Relaxed point defects in Mg2HgZnS4 (I-42m)

Each is one defect in a periodic cell, named by the atoms that it adds and removes. Nearby atoms may have rearranged, and its site needn't be the most stable one. Unless it was free, the lattice is the bulk crystal's, which may come from another functional.

Mg in place of one S atom (Hg6Mg13S23Zn6, charge +2), relaxed in r2SCAN:
48
Lattice="2.8454 -8.5362 -5.5764 2.8454 8.5362 -5.5764 8.5362 -2.8454 5.5764" pbc="T T T"
Mg 5.667 -2.813 -8.459
S 10.08 -1.324 -7.058
S 4.339 -1.344 -7.03
S 4.349 4.345 -7.005
S 6.885 -4.209 -6.894
Zn 5.644 -5.672 -5.569
Hg 8.598 -2.804 -5.632
Zn 11.335 0.009 -5.597
Zn 5.703 5.631 -5.601
Zn 5.319 -0.334 -5.328
S 7.085 -6.97 -4.262
S 10.088 -4.346 -4.255
Mg 7.547 1.825 -4.346
S 4.403 -4.297 -4.157
S 12.729 -1.328 -4.226
S 7.119 -1.136 -4.194
S 9.946 1.27 -4.171
S 6.976 4.223 -4.194
S 4.363 7.028 -4.242
S 4.479 1.407 -4.147
Mg 5.866 -8.637 -3.024
Mg 2.75 -5.562 -2.947
Mg 11.404 -2.842 -2.859
Mg 8.589 -5.631 -2.834
Mg 5.791 -2.773 -2.796
Mg 2.853 0.018 -2.783
Mg 11.339 2.806 -2.842
Mg 8.757 -0.149 -2.569
Mg 5.543 3.053 -2.591
S 7.241 1.549 -1.585
Hg 5.267 -6.134 -1.478
S 7.196 -4.203 -1.46
S 1.541 1.577 -1.459
S 9.868 4.178 -1.481
S 9.823 -7.223 -1.441
S 4.166 -1.547 -1.449
S 9.96 -1.694 -1.281
Hg 5.72 -0.043 -0.114
Zn 8.561 2.873 -0.087
Hg 11.282 -5.747 -0.019
Hg 11.356 0.028 -0.027
Zn 8.479 -2.974 0.05
S 9.882 -4.201 1.443
S 7.194 -1.525 1.35
S 9.828 1.53 1.352
Mg 5.676 -2.904 2.683
Mg 8.505 0.005 2.742
Hg 8.549 -2.831 5.426

Mg in place of one S atom (Hg6Mg13S23Zn6, charge +4), loosely relaxed in r2SCAN:
48
Lattice="2.8454 -8.5362 -5.5764 2.8454 8.5362 -5.5764 8.5362 -2.8454 5.5764" pbc="T T T"
Mg 5.856 -2.845 -8.333
S 7.073 -4.415 -6.996
S 9.962 -1.373 -7.015
S 4.493 -1.283 -7.037
S 4.379 4.317 -7.04
Hg 2.916 -2.78 -5.701
Zn 11.343 -0.113 -5.677
Zn 5.721 -5.685 -5.6
Hg 8.574 -3.003 -5.562
Mg 5.478 2.883 -5.595
Zn 5.414 -0.482 -5.174
S 12.705 -1.408 -4.284
S 6.962 4.22 -4.286
S 4.324 7.017 -4.293
S 7.054 -6.946 -4.168
S 4.459 -4.305 -4.221
S 4.442 1.345 -4.181
S 10.087 -4.377 -4.104
S 7.109 -1.429 -4.121
S 10.156 1.205 -4.087
Mg 2.356 -5.115 -3.594
Mg 5.97 -8.779 -3.179
Mg 11.466 -2.864 -2.831
Mg 8.536 -0.057 -2.75
Mg 2.813 -0.001 -2.76
Mg 8.518 5.687 -2.766
Mg 8.593 -5.716 -2.747
Mg 5.707 -2.866 -2.723
Mg 11.346 2.91 -2.746
Mg 5.801 2.734 -2.538
S 9.88 -1.648 -1.452
S 7.276 -4.149 -1.405
S 4.247 -1.436 -1.43
S 1.568 1.571 -1.443
S 9.801 4.149 -1.416
S 9.867 -7.225 -1.33
S 7.352 1.448 -1.294
Zn 2.849 -2.661 -0.141
Hg 10.702 0.029 0.031
Zn 8.574 -2.868 0.071
Hg 5.76 0.023 0.09
Zn 8.549 2.888 0.082
Hg 6.241 -5.508 0.308
S 9.911 -4.223 1.423
S 7.224 -1.571 1.445
S 9.854 1.629 1.569
Mg 8.495 -0.004 2.834
Hg 8.549 -2.809 5.341

Mg in place of one S atom (Hg6Mg13S23Zn6, charge -2), relaxed in r2SCAN:
48
Lattice="2.8454 -8.5362 -5.5764 2.8454 8.5362 -5.5764 8.5362 -2.8454 5.5764" pbc="T T T"
Mg 5.679 -2.838 -8.364
Mg 5.867 2.559 -8.286
S 4.791 4.551 -7.287
S 7.024 -4.301 -6.959
S 10.168 -1.515 -7.029
S 4.388 -1.303 -6.919
Zn 5.664 0.41 -5.98
Zn 5.746 -5.703 -5.632
Hg 2.905 -2.946 -5.601
Zn 11.306 -0.082 -5.499
Mg 5.101 2.899 -5.488
Hg 8.468 -2.71 -5.373
Hg 2.621 3.374 -5.051
S 7.175 -7.022 -4.307
S 6.924 -1.13 -4.31
S 6.914 4.188 -4.265
S 4.435 -4.504 -4.158
S 10.005 -4.249 -4.15
S 12.757 -1.395 -4.161
S 10.002 1.292 -4.203
S 4.406 7.087 -4.134
S 4.69 1.127 -3.811
Mg 6.019 -8.613 -2.887
Mg 5.739 -2.806 -2.885
Mg 8.537 5.464 -2.898
Mg 8.569 -0.054 -2.821
Mg 2.862 -0.039 -2.831
Mg 8.516 -5.642 -2.748
Mg 11.376 -2.811 -2.685
Mg 5.76 2.845 -2.529
S 1.54 1.517 -1.468
S 7.155 -4.131 -1.445
S 4.271 -1.464 -1.4
S 9.877 -1.465 -1.362
S 9.946 4.06 -1.433
S 9.718 -7.249 -1.308
S 7.398 1.545 -1.339
Hg 5.611 -6.668 -1.057
Zn 8.556 -2.875 -0.117
Hg 5.886 -0.032 -0.078
Zn 2.948 -2.722 0.008
Zn 8.529 2.959 0.075
S 9.878 -4.193 1.358
S 7.214 -1.629 1.434
S 9.332 1.894 1.914
Mg 8.602 -5.824 2.687
Mg 8.367 -0.054 2.892
Hg 8.537 -2.844 5.488

Mg in place of one S atom (Hg6Mg13S23Zn6, charge +3, atomic moments summing to 0.5 μB), relaxed in r2SCAN:
48
Lattice="2.8454 -8.5362 -5.5764 2.8454 8.5362 -5.5764 8.5362 -2.8454 5.5764" pbc="T T T"
Mg 5.799 -2.832 -8.342
S 10.019 -1.37 -6.995
S 4.462 -1.267 -7.012
S 4.395 4.294 -6.955
S 7.017 -4.366 -6.945
Mg 5.836 2.806 -5.696
Zn 5.7 -5.688 -5.563
Hg 8.585 -2.954 -5.557
Zn 11.363 -0.082 -5.631
Zn 5.454 -0.438 -5.187
S 12.72 -1.402 -4.252
S 7.06 -6.961 -4.167
S 4.445 -4.29 -4.196
S 4.468 1.414 -4.234
S 6.904 4.361 -4.167
S 4.308 7.091 -4.222
S 10.1 -4.374 -4.117
S 7.099 -1.419 -4.078
S 10.13 1.251 -4.148
Mg 2.409 -5.167 -3.465
Mg 5.938 -8.711 -3.055
Mg 8.588 -5.693 -2.751
Mg 11.425 -2.836 -2.803
Mg 2.864 0.024 -2.78
Mg 8.566 -0.007 -2.761
Mg 8.542 5.665 -2.791
Mg 5.736 -2.894 -2.672
Mg 5.749 2.842 -2.56
S 9.876 -7.239 -1.368
S 9.832 -1.63 -1.425
S 4.212 -1.468 -1.42
S 1.582 1.57 -1.447
S 9.834 4.14 -1.416
S 7.245 -4.229 -1.345
S 7.299 1.491 -1.341
Hg 5.785 -5.94 -0.154
Hg 11.421 -5.648 -0.119
Zn 2.85 -2.662 -0.013
Hg 5.754 0.001 0.04
Hg 10.936 0.011 -0.011
Zn 8.533 -2.911 0.081
Zn 8.553 2.866 0.059
S 9.935 -4.205 1.436
S 7.226 -1.553 1.44
S 9.876 1.59 1.507
Mg 8.497 -5.641 2.776
Mg 8.526 -0.001 2.8
Hg 8.553 -2.807 5.351

Mg in place of one S atom (Hg6Mg13S23Zn6, charge -1, atomic moments summing to 0.4 μB), relaxed in r2SCAN:
48
Lattice="2.8454 -8.5362 -5.5764 2.8454 8.5362 -5.5764 8.5362 -2.8454 5.5764" pbc="T T T"
Mg 5.747 -2.799 -8.359
S 4.815 4.593 -7.32
S 7.088 -4.326 -7.024
S 10.159 -1.449 -7.024
S 4.495 -1.191 -6.942
Hg 8.014 1.852 -6.53
Zn 5.8 -5.709 -5.684
Hg 8.536 -2.803 -5.513
Zn 11.322 -0.022 -5.5
Zn 5.741 0.092 -5.506
Mg 5.081 2.909 -5.542
S 7.142 -6.986 -4.252
S 4.524 -4.343 -4.329
S 9.923 1.307 -4.261
S 6.934 4.188 -4.304
S 7.049 -1.29 -4.177
S 4.423 7.096 -4.166
S 10.025 -4.255 -4.108
S 12.776 -1.346 -4.143
S 4.633 1.206 -3.817
Mg 3.039 -5.668 -3.01
Mg 5.963 -8.577 -2.874
Mg 8.519 5.491 -2.884
Mg 5.759 -2.869 -2.78
Mg 2.838 -0.067 -2.82
Mg 8.613 -0.049 -2.763
Mg 8.515 -5.626 -2.716
Mg 11.386 -2.781 -2.69
Mg 5.869 2.836 -2.548
S 1.556 1.508 -1.457
S 9.769 -1.61 -1.374
S 4.307 -1.431 -1.402
S 9.914 4.065 -1.416
S 9.763 -7.236 -1.326
S 7.027 -4.318 -1.343
S 7.425 1.527 -1.286
Hg 11.424 -5.664 -0.139
Zn 8.44 -2.975 -0.094
Zn 2.988 -2.685 -0.003
Hg 5.867 0.001 0.004
Zn 8.557 2.942 0.147
Hg 11.075 0.421 0.275
S 9.86 -4.208 1.353
S 7.209 -1.629 1.45
S 9.462 1.866 1.933
Mg 8.545 -5.822 2.668
Mg 8.412 -0.054 2.879
Hg 8.525 -2.845 5.468

Hg in place of one S atom (Hg7Mg12S23Zn6, charge -2), relaxed in r2SCAN:
48
Lattice="2.8454 -8.5362 -5.5764 2.8454 8.5362 -5.5764 8.5362 -2.8454 5.5764" pbc="T T T"
Mg 5.705 -2.74 -8.35
S 9.951 -1.278 -7.063
S 4.271 -1.316 -7.034
S 6.945 -4.334 -6.947
Hg 6.272 1.643 -6.924
S 4.356 4.564 -6.915
Hg 8.506 -2.78 -5.584
Hg 2.881 -8.49 -5.513
Zn 5.784 -5.821 -5.525
Zn 5.35 -0.158 -5.362
Zn 5.762 5.761 -5.419
Hg 3.308 -2.861 -5.005
S 7.382 -7.031 -4.317
S 10.038 -4.288 -4.162
S 12.648 -1.313 -4.229
S 7.044 4.292 -4.222
S 6.894 -1.36 -4.123
S 4.221 1.368 -4.026
S 4.452 7.214 -4.034
S 10.311 1.176 -3.883
S 4.65 -5.466 -3.516
Mg 2.305 -4.914 -3.516
Mg 5.466 -3.129 -2.901
Mg 5.802 -8.081 -2.809
Mg 11.346 -2.76 -2.767
Mg 8.527 -0.02 -2.806
Mg 5.684 2.921 -2.785
Mg 8.437 5.702 -2.848
Mg 8.578 -5.613 -2.681
Mg 2.716 -0.033 -2.725
Mg 11.257 3.007 -2.671
S 7.271 -3.967 -1.476
S 7.26 1.576 -1.464
S 4.147 -1.566 -1.446
S 1.503 1.581 -1.378
S 9.893 -7.128 -1.292
S 9.838 -1.485 -1.34
S 9.759 4.304 -1.317
Hg 6.185 -6.432 -0.595
Hg 5.822 -0.139 -0.194
Zn 8.478 -8.536 -0.106
Hg 11.401 0.059 -0.105
Zn 8.508 2.892 0.047
Zn 8.464 -2.8 0.062
S 9.88 1.587 1.425
S 9.672 -4.058 1.516
S 7.196 -1.449 1.49
Mg 8.498 0.119 2.854

Hg in place of one S atom (Hg7Mg12S23Zn6, charge -1, atomic moments summing to 0.6 μB), loosely relaxed in r2SCAN:
48
Lattice="2.8454 -8.5362 -5.5764 2.8454 8.5362 -5.5764 8.5362 -2.8454 5.5764" pbc="T T T"
Mg 5.665 -2.745 -8.352
S 4.201 -1.374 -6.996
S 9.852 -1.075 -7.038
S 4.347 4.468 -6.954
S 6.907 -4.327 -6.933
Hg 6.647 1.436 -6.652
Hg 8.496 -2.756 -5.649
Zn 5.823 -5.855 -5.506
Zn 5.314 -0.297 -5.325
Hg 3.306 -3.082 -5.035
S 7.474 -7.096 -4.389
S 10.043 -4.262 -4.234
S 12.595 -1.253 -4.213
S 6.869 -1.459 -4.083
S 10.13 1.315 -4.057
S 4.245 1.355 -4.073
S 4.345 7.195 -4.13
S 6.902 4.515 -4.035
S 4.834 -5.669 -3.356
Mg 2.514 -5.078 -3.389
Mg 5.762 -8.151 -3.067
Mg 5.486 -3.215 -2.894
Mg 8.49 -0.021 -2.868
Mg 8.648 -5.656 -2.768
Mg 11.338 -2.785 -2.779
Mg 2.752 -0.032 -2.726
Mg 5.627 2.901 -2.746
S 7.332 -4.054 -1.463
S 4.173 -1.62 -1.48
S 7.259 1.571 -1.512
S 9.819 -1.471 -1.407
S 1.524 1.58 -1.372
S 9.755 4.307 -1.402
S 9.92 -7.136 -1.35
Hg 5.907 -0.215 -0.261
Zn 8.479 -8.415 -0.094
Hg 11.345 0.033 -0.072
Hg 11.315 -11.281 -0.003
Zn 8.508 2.899 -0.018
Hg 5.821 -5.54 0.065
Zn 8.559 -2.826 0.056
Zn 2.823 -2.74 0.068
S 9.866 1.598 1.383
S 9.791 -4.114 1.465
S 7.245 -1.495 1.469
Mg 8.463 -5.554 2.848
Mg 5.576 -2.654 2.835
Mg 8.533 0.102 2.819

Hg in place of one S atom (Hg7Mg12S23Zn6, charge -3, atomic moments summing to 0.6 μB), relaxed in r2SCAN:
48
Lattice="2.8454 -8.5362 -5.5764 2.8454 8.5362 -5.5764 8.5362 -2.8454 5.5764" pbc="T T T"
Mg 5.779 -2.798 -8.408
S 4.43 -1.297 -7.106
S 9.843 -1.148 -7.137
S 4.409 4.81 -7.149
S 7.017 -4.352 -6.952
Hg 5.646 1.728 -6.907
Hg 8.445 2.136 -6.03
Hg 2.849 -8.478 -5.583
Hg 8.645 -2.796 -5.569
Hg 3.078 2.878 -5.649
Zn 5.849 -5.812 -5.537
Zn 5.387 -0.409 -5.212
Hg 3.491 -2.694 -4.899
S 12.575 -1.301 -4.331
S 7.394 -7.015 -4.216
S 6.98 4.325 -4.197
S 10.103 -4.324 -4.111
S 4.44 7.244 -4.093
S 7.012 -1.483 -4.046
S 10.235 1.24 -3.995
S 4.395 1.127 -3.856
Mg 2.257 -4.871 -3.668
S 4.612 -5.476 -3.611
Mg 5.566 -7.895 -2.826
Mg 5.521 -3.202 -2.84
Mg 8.585 -0.028 -2.795
Mg 5.715 2.852 -2.763
Mg 11.408 -2.743 -2.747
Mg 2.756 -0.17 -2.682
Mg 8.665 -5.637 -2.602
S 7.211 -4.156 -1.367
S 4.278 -1.577 -1.374
S 9.823 -1.539 -1.397
S 1.578 1.535 -1.398
S 7.325 1.573 -1.436
S 9.695 4.34 -1.366
S 9.996 -7.146 -1.194
Zn 8.401 -8.493 -0.166
Hg 5.864 -0.068 -0.122
Zn 8.453 -2.799 -0.01
Zn 2.901 -2.752 0.086
Zn 8.559 2.879 0.076
S 9.692 -4.038 1.439
S 9.88 1.587 1.449
S 7.227 -1.462 1.513
Mg 5.52 -2.744 2.721
Mg 8.345 -5.455 2.789
Mg 8.559 0.1 2.871

Zn in place of one S atom (Hg6Mg12S23Zn7, charge +2), loosely relaxed in r2SCAN:
48
Lattice="2.8454 -8.5362 -5.5764 2.8454 8.5362 -5.5764 8.5362 -2.8454 5.5764" pbc="T T T"
Mg 5.771 -2.807 -8.333
S 10.126 -1.37 -6.976
S 4.421 -1.269 -6.986
S 7 -4.334 -6.92
S 4.416 4.276 -6.882
Hg 8.265 2.308 -6.226
Hg 8.596 -2.875 -5.587
Zn 5.861 2.81 -5.601
Zn 5.702 -5.686 -5.548
Zn 5.492 -0.321 -5.259
S 10.005 1.349 -4.298
S 7.065 -6.972 -4.16
S 4.44 -4.288 -4.186
S 10.114 -4.339 -4.151
S 12.773 -1.311 -4.175
S 4.453 1.459 -4.225
S 7.077 -1.375 -4.099
S 6.873 4.379 -4.141
S 4.317 7.161 -4.145
Mg 2.829 -5.519 -2.991
Mg 5.928 -8.646 -2.908
Mg 8.589 -5.646 -2.769
Mg 11.434 -2.808 -2.807
Mg 2.858 0.008 -2.77
Mg 8.583 0.048 -2.826
Mg 8.577 5.612 -2.82
Mg 5.762 -2.89 -2.675
Mg 5.732 2.89 -2.562
S 9.8 -1.607 -1.456
S 9.879 -7.228 -1.424
S 4.188 -1.496 -1.404
S 7.279 1.502 -1.357
S 1.578 1.562 -1.434
S 9.909 4.104 -1.438
S 7.177 -4.303 -1.333
Hg 11.378 -5.716 -0.076
Hg 10.963 0.021 -0.058
Zn 8.56 -8.522 0.016
Zn 8.492 -2.953 0.024
Hg 5.745 -0.016 0.024
Zn 8.559 2.877 0.027
Zn 2.825 -2.657 0.069
S 9.933 -4.184 1.412
S 7.236 -1.562 1.415
S 9.876 1.591 1.487
Mg 8.517 -5.723 2.664
Mg 8.538 -0.011 2.783
Hg 8.512 -2.791 5.411

Zn in place of one S atom (Hg6Mg12S23Zn7, charge +4), loosely relaxed in r2SCAN:
48
Lattice="2.8454 -8.5362 -5.5764 2.8454 8.5362 -5.5764 8.5362 -2.8454 5.5764" pbc="T T T"
Mg 5.912 -2.831 -8.323
S 7.123 -4.444 -7.032
S 4.5 -1.315 -7.031
S 10 -1.345 -7.012
S 4.456 4.356 -7.042
Zn 5.743 -5.685 -5.638
Hg 8.604 -2.988 -5.608
Zn 5.044 3.117 -5.321
Zn 5.487 -0.431 -5.248
S 4.493 -4.295 -4.265
S 12.726 -1.379 -4.282
S 6.891 4.237 -4.282
S 4.351 7.039 -4.307
S 7.068 -6.947 -4.205
S 7.123 -1.448 -4.16
S 10.093 -4.345 -4.1
S 10.118 1.223 -4.123
S 4.524 1.326 -4.142
Mg 2.59 -5.306 -3.376
Mg 5.996 -8.765 -3.175
Mg 8.574 -5.692 -2.772
Mg 11.523 -2.865 -2.832
Mg 8.551 -0.087 -2.803
Mg 2.796 0.018 -2.792
Mg 11.338 2.868 -2.772
Mg 8.518 5.689 -2.759
Mg 5.727 -2.867 -2.749
Mg 5.888 2.69 -2.522
S 9.862 -1.704 -1.467
S 4.28 -1.395 -1.481
S 1.561 1.579 -1.461
S 9.841 -7.203 -1.373
S 7.214 -4.205 -1.395
S 9.812 4.138 -1.422
S 7.432 1.411 -1.274
Zn 2.896 -2.604 -0.179
Zn 8.525 -8.594 -0.082
Hg 11.421 -5.67 -0.11
Hg 10.447 -0.018 0.047
Zn 8.531 -2.95 0.057
Hg 5.779 0.016 0.082
Zn 8.558 2.915 0.103
Hg 6.065 -5.52 0.325
S 9.909 -4.239 1.422
S 7.232 -1.589 1.434
S 9.873 1.638 1.595
Mg 8.467 -0.001 2.848
Hg 8.542 -2.803 5.333

Zn in place of one S atom (Hg6Mg12S23Zn7, charge -2), relaxed in r2SCAN:
48
Lattice="2.8454 -8.5362 -5.5764 2.8454 8.5362 -5.5764 8.5362 -2.8454 5.5764" pbc="T T T"
Mg 5.536 2.535 -8.463
Mg 8.113 -0.064 -8.391
Mg 5.568 -2.561 -8.124
S 5.621 0.014 -7.41
S 9.785 -1.31 -7.057
S 4.362 4.173 -7.018
S 6.905 -4.291 -6.915
Hg 3.277 -2.424 -6.293
Zn 11.138 0.037 -5.677
Zn 5.68 5.505 -5.61
Zn 5.569 -5.67 -5.54
Hg 8.522 -2.889 -5.435
Hg 2.779 2.898 -5.42
Zn 6.116 0.526 -5.17
Zn 7.811 2.126 -4.77
S 12.447 -1.383 -4.349
S 4.269 6.843 -4.331
S 6.89 -7.1 -4.185
S 4.149 -4.405 -4.217
S 10.119 -4.354 -4.08
S 9.955 1.301 -4.079
S 6.998 4.319 -4.084
S 6.969 -1.408 -4.046
S 4.206 1.328 -3.973
Mg 8.5 -5.717 -2.803
Mg 5.58 -2.947 -2.83
Mg 11.407 2.773 -2.818
Mg 8.448 5.722 -2.751
Mg 2.697 -0.103 -2.748
Mg 8.525 -0.116 -2.677
Mg 5.594 2.856 -2.683
Mg 11.61 -2.927 -2.571
Hg 5.307 -5.965 -1.758
S 7.258 -4.097 -1.474
S 9.796 4.1 -1.468
S 9.703 -7.256 -1.416
S 4.099 -1.613 -1.405
S 1.426 1.495 -1.396
S 9.942 -1.58 -1.304
S 7.179 1.484 -1.312
Hg 5.603 -0.097 0.019
Hg 11.261 5.649 -0.027
Zn 8.561 -2.931 0.076
Zn 8.528 2.836 0.057
S 9.88 -4.299 1.374
S 7.189 -1.554 1.439
S 9.849 1.612 1.557
Mg 8.435 0.034 2.846

Zn in place of one S atom (Hg6Mg12S23Zn7, charge -4), relaxed in r2SCAN:
48
Lattice="2.8454 -8.5362 -5.5764 2.8454 8.5362 -5.5764 8.5362 -2.8454 5.5764" pbc="T T T"
Mg 5.676 -2.735 -8.176
S 10.086 -1.214 -7.529
Zn 6.269 1.032 -7.243
S 4.426 4.334 -6.995
S 7.111 -4.087 -6.828
S 4.454 -1.075 -6.827
Hg 8.414 1.667 -6.031
Zn 11.093 -0.079 -5.769
Zn 5.738 -5.491 -5.666
Hg 14.207 -2.837 -5.562
Hg 2.914 2.846 -5.529
Zn 5.645 5.577 -5.363
Zn 5.78 0.32 -5.045
Hg 9.009 -2.033 -4.885
S 7.105 -6.88 -4.393
S 12.522 -1.345 -4.409
S 4.328 -4.266 -4.225
S 7.058 4.179 -4.245
S 4.286 7.047 -4.131
S 10.227 -4.546 -3.996
S 10.21 1.275 -4.021
S 4.211 1.534 -3.787
S 6.502 -1.12 -3.475
Mg 2.688 -5.646 -3.183
Mg 5.681 -8.242 -3.019
Mg 8.481 -5.644 -2.789
Mg 11.389 -2.816 -2.797
Mg 8.58 -0.099 -2.836
Mg 2.788 -0.011 -2.639
Mg 5.711 3.051 -2.588
Mg 5.529 -3.002 -2.495
S 9.865 4.188 -1.455
S 9.748 -7.253 -1.448
S 1.458 1.615 -1.372
S 7.346 1.59 -1.394
S 7.2 -4.259 -1.29
S 9.924 -1.523 -1.32
S 4.002 -1.548 -1.184
Hg 11.401 -5.65 -0.357
Hg 5.792 -0.002 -0.167
Zn 8.58 -2.93 -0.017
Zn 8.616 2.858 0.064
S 7.287 -1.523 1.342
S 9.94 -4.182 1.448
S 9.958 1.564 1.49
Mg 5.678 -2.916 2.587
Mg 8.598 -5.669 2.814
Mg 8.497 0.054 2.757

Zn in place of one S atom (Hg6Mg12S23Zn7, charge +3, atomic moments summing to 0.5 μB), relaxed in r2SCAN:
48
Lattice="2.8454 -8.5362 -5.5764 2.8454 8.5362 -5.5764 8.5362 -2.8454 5.5764" pbc="T T T"
Mg 5.788 -2.83 -8.342
S 10.071 -1.39 -6.975
S 4.428 -1.292 -7.015
S 7.005 -4.366 -6.944
S 4.429 4.242 -6.893
Hg 8.527 2.694 -5.694
Zn 5.69 -5.695 -5.57
Hg 8.572 -2.94 -5.57
Zn 5.858 2.868 -5.592
Zn 5.445 -0.381 -5.252
S 4.484 1.461 -4.27
S 7.051 -6.97 -4.176
S 4.438 -4.296 -4.204
S 12.718 -1.365 -4.239
S 10.067 1.294 -4.193
S 4.299 7.108 -4.21
S 10.093 -4.368 -4.137
S 7.075 -1.386 -4.124
S 6.872 4.423 -4.112
Mg 2.635 -5.394 -3.207
Mg 6.016 -8.782 -3.083
Mg 8.573 -5.685 -2.771
Mg 11.429 -2.842 -2.817
Mg 2.858 0.024 -2.79
Mg 8.554 -0.005 -2.79
Mg 5.733 -2.871 -2.71
Mg 8.611 5.647 -2.749
Mg 5.735 2.838 -2.553
S 9.818 -1.634 -1.452
S 1.574 1.567 -1.458
S 9.857 -7.235 -1.406
S 7.207 -4.234 -1.361
S 4.203 -1.469 -1.426
S 7.299 1.491 -1.353
S 9.895 4.094 -1.412
Hg 11.383 -5.701 -0.11
Zn 8.526 -8.56 -0.036
Zn 2.817 -2.642 -0.024
Hg 5.758 0.005 0.03
Hg 10.907 -0.006 -0.016
Zn 8.517 -2.914 0.055
Zn 8.554 2.863 0.052
S 9.936 -4.192 1.411
S 7.225 -1.555 1.426
S 9.874 1.584 1.5
Mg 8.542 -5.683 2.732
Mg 8.521 0 2.79
Hg 8.536 -2.785 5.369

Zn in place of one S atom (Hg6Mg12S23Zn7, charge +1, atomic moments summing to 0.5 μB), relaxed in r2SCAN:
48
Lattice="2.8454 -8.5362 -5.5764 2.8454 8.5362 -5.5764 8.5362 -2.8454 5.5764" pbc="T T T"
Mg 5.743 -2.767 -8.317
S 10.177 -1.424 -7.003
S 4.39 -1.246 -6.951
S 6.983 -4.291 -6.9
S 4.396 4.335 -6.896
Hg 8.581 -2.807 -5.563
Zn 11.397 0.002 -5.553
Zn 5.935 2.643 -5.636
Zn 5.703 -5.685 -5.541
Zn 5.507 -0.089 -5.355
S 10.015 1.339 -4.287
S 7.123 -6.983 -4.23
S 12.775 -1.314 -4.151
S 6.893 4.276 -4.201
S 4.412 -4.335 -4.144
S 10.094 -4.318 -4.144
S 7.023 -1.277 -4.149
S 4.334 1.476 -4.09
S 4.365 7.156 -4.105
Mg 5.955 -8.577 -2.851
Mg 2.872 -5.63 -2.857
Mg 8.578 5.551 -2.87
Mg 8.553 -5.626 -2.76
Mg 11.412 -2.792 -2.784
Mg 8.584 0.064 -2.831
Mg 5.751 -2.846 -2.723
Mg 2.819 -0.01 -2.734
Mg 5.695 2.913 -2.558
S 9.862 -7.214 -1.421
S 7.164 -4.23 -1.361
S 9.808 -1.553 -1.429
S 4.172 -1.514 -1.392
S 7.279 1.532 -1.372
S 1.544 1.563 -1.406
S 9.913 4.098 -1.43
Hg 5.526 -6.524 -0.978
Hg 11.079 0.073 -0.057
Hg 11.377 -5.73 -0.029
Zn 8.495 -2.932 0.003
Hg 5.77 -0.034 -0.025
Zn 8.552 2.888 0.043
Zn 2.83 -2.712 0.098
S 9.907 -4.181 1.415
S 7.234 -1.561 1.42
S 9.865 1.603 1.5
Mg 8.526 -5.752 2.676
Mg 8.525 -0.001 2.791
Hg 8.513 -2.822 5.466

Zn in place of one S atom (Hg6Mg12S23Zn7, charge -1, atomic moments summing to 0.6 μB), loosely relaxed in r2SCAN:
48
Lattice="2.8454 -8.5362 -5.5764 2.8454 8.5362 -5.5764 8.5362 -2.8454 5.5764" pbc="T T T"
Mg 5.466 2.538 -8.48
Mg 8.13 -0.11 -8.416
Mg 5.555 -2.584 -8.127
S 5.645 0.059 -7.454
S 9.794 -1.338 -7.084
S 4.331 4.174 -7.035
S 6.882 -4.27 -6.853
Hg 3.274 -2.402 -6.284
Zn 11.131 0.028 -5.716
Zn 5.657 5.496 -5.637
Zn 5.563 -5.698 -5.518
Hg 8.565 -2.884 -5.431
Hg 2.777 2.924 -5.409
Zn 6.032 0.443 -5.211
Zn 7.906 2.219 -4.838
S 12.435 -1.395 -4.394
S 4.252 6.815 -4.337
S 6.871 -7.099 -4.13
S 4.202 -4.466 -4.103
S 10.125 -4.359 -4.073
S 7.013 -1.327 -4.062
S 9.9 1.283 -4.102
S 6.965 4.247 -4.099
S 4.275 1.358 -3.981
Mg 8.51 -5.714 -2.79
Mg 5.602 -2.871 -2.834
Mg 2.723 -0.096 -2.767
Mg 11.385 2.776 -2.841
Mg 8.448 5.675 -2.77
Mg 11.597 -2.898 -2.611
Mg 8.549 -0.113 -2.599
Mg 5.565 2.886 -2.594
Hg 5.295 -5.911 -1.768
S 7.269 -4.052 -1.514
S 9.785 4.075 -1.469
S 9.717 -7.238 -1.392
S 4.098 -1.6 -1.39
S 1.449 1.496 -1.406
S 9.972 -1.585 -1.278
S 7.15 1.478 -1.293
Hg 11.278 5.635 -0.075
Zn 8.565 -2.936 0.081
Hg 5.598 -0.112 0.064
Zn 8.525 2.822 0.064
S 9.893 -4.304 1.37
S 7.186 -1.576 1.449
S 9.835 1.593 1.569
Mg 8.42 0.023 2.861

Zn in place of one S atom (Hg6Mg12S23Zn7, charge -3, atomic moments summing to 0.5 μB), relaxed in r2SCAN:
48
Lattice="2.8454 -8.5362 -5.5764 2.8454 8.5362 -5.5764 8.5362 -2.8454 5.5764" pbc="T T T"
Mg 5.701 -2.769 -8.188
S 10.118 -1.278 -7.369
S 7.124 -4.15 -6.855
S 4.242 -1.24 -6.916
Zn 6.494 1.293 -6.902
S 4.394 4.434 -6.944
Zn 5.735 -5.512 -5.673
Zn 11.187 -0.128 -5.649
Hg 2.889 2.89 -5.541
Zn 5.348 0.023 -5.261
Zn 5.689 5.651 -5.348
Hg 9.108 -2.126 -4.787
S 7.058 -6.911 -4.347
S 12.612 -1.387 -4.285
S 7.072 4.177 -4.287
S 4.308 -4.326 -4.188
S 10.22 -4.675 -4.05
S 10.181 1.288 -4.056
S 4.32 7.109 -4.064
S 4.193 1.482 -3.881
S 6.52 -1.177 -3.788
Mg 2.626 -5.59 -3.03
Mg 5.784 -8.335 -2.901
Mg 11.234 -2.844 -2.862
Mg 8.524 -0.111 -2.917
Mg 8.496 -5.677 -2.801
Mg 5.705 2.999 -2.665
Mg 5.541 -2.926 -2.586
Mg 2.775 0.011 -2.633
S 7.313 1.533 -1.459
S 9.751 -7.256 -1.392
S 7.302 -4.097 -1.389
S 1.45 1.617 -1.367
S 9.851 4.184 -1.436
S 9.906 -1.455 -1.334
S 4.047 -1.516 -1.222
Hg 6.005 -6.454 -0.738
Hg 11.297 -5.711 -0.133
Hg 5.779 0.038 -0.12
Zn 8.608 -2.811 0.019
Zn 8.618 2.772 0.001
S 7.252 -1.496 1.381
S 9.892 -4.148 1.468
S 9.957 1.559 1.491
Mg 5.666 -2.933 2.609
Mg 8.549 -5.666 2.812
Mg 8.493 0.078 2.772
Hg 8.534 -2.856 5.561
